Relaxed structures: In0.1875Ga0.8125Sb/In0.125Al0.875Sb on InAs(001)

Each layer is strained to the substrate's lattice, and an alloy is one quasirandom cell.

A superlattice of the two layers (Al20Ga20In8Sb48), relaxed in r2SCAN:
96
Lattice="8.6069 0 0 0 8.6069 0 0 0 37.8357" pbc="T T T"
Ga 0.015 4.322 0.822
Ga 4.29 4.32 0.812
In 0.013 8.579 0.812
Ga 4.288 8.584 0.77
Sb 6.436 4.306 2.34
Sb 2.173 4.327 2.373
Sb 2.264 8.587 2.434
Sb 6.341 8.604 2.401
Ga 2.211 2.169 3.909
Ga 6.393 2.167 3.905
Ga 6.391 6.439 3.91
Ga 2.209 6.441 3.952
Sb 8.605 2.15 5.333
Sb 8.594 6.458 5.35
Sb 4.303 2.163 5.541
Sb 4.311 6.444 5.557
Ga 4.305 0.003 7.1
In 8.603 0.005 7.083
Ga 4.305 4.301 7.093
In 8.603 4.3 7.081
Sb 2.234 0.001 8.734
Sb 6.37 0.003 8.738
Sb 2.249 4.303 8.715
Sb 6.355 4.302 8.719
Ga 2.203 2.164 10.256
Ga 6.402 2.164 10.256
Ga 2.202 6.444 10.256
Ga 6.402 6.444 10.256
Sb 8.604 2.234 11.711
Sb 8.605 6.375 11.715
Sb 4.305 2.142 11.857
Sb 4.303 6.466 11.86
Ga 8.603 4.301 13.344
Ga 4.306 0.003 13.411
In 8.602 0.004 13.363
Ga 4.306 4.302 13.365
Sb 2.159 4.296 14.886
Sb 6.446 4.302 14.902
Sb 2.227 0.01 15.009
Sb 6.378 0.004 15.025
Ga 2.182 2.19 16.491
Ga 6.424 2.19 16.501
Ga 2.182 6.42 16.454
Ga 6.423 6.42 16.492
Sb 0.019 6.372 17.948
Sb 0.004 2.237 17.983
Sb 4.298 2.178 18.089
Sb 4.28 6.428 18.055
Al 0.025 4.321 19.61
In 0.025 8.593 19.608
Al 4.278 8.592 19.607
Al 4.283 4.318 19.658
Sb 6.47 4.393 21.145
Sb 2.141 4.306 21.236
Sb 6.371 8.519 21.207
Sb 2.236 0.002 21.298
Al 2.161 2.167 22.826
In 6.449 2.168 22.812
Al 2.16 6.444 22.827
Al 6.447 6.44 22.822
Sb 4.306 6.444 24.397
Sb 8.606 6.456 24.384
Sb 0.081 2.152 24.459
Sb 4.225 2.16 24.471
Al 0.011 4.32 25.981
Al 4.295 4.319 25.981
Al 0.011 8.591 25.98
Al 4.295 8.59 25.979
Sb 6.456 0 27.535
Sb 2.163 4.314 27.541
Sb 6.447 4.304 27.526
Sb 2.152 8.598 27.55
Al 2.167 2.158 29.097
Al 6.442 2.158 29.098
Al 6.44 6.449 29.096
Al 2.167 6.45 29.096
Sb 0.003 2.228 30.625
Sb 0.01 6.377 30.607
Sb 4.303 2.137 30.691
Sb 4.293 6.469 30.673
Al 4.29 4.313 32.22
Al 0.021 4.314 32.252
In 0.022 8.596 32.276
Al 4.285 8.595 32.273
Sb 6.443 4.384 33.75
Sb 2.174 4.303 33.829
Sb 6.372 8.521 33.882
Sb 2.238 0.003 33.962
Al 2.184 2.195 35.458
In 6.431 2.193 35.459
Al 2.178 6.414 35.455
Al 6.426 6.407 35.456
Sb 8.606 6.357 36.97
Sb 0.088 2.242 37.056
Sb 4.223 2.17 37.138
Sb 4.301 6.428 37.058
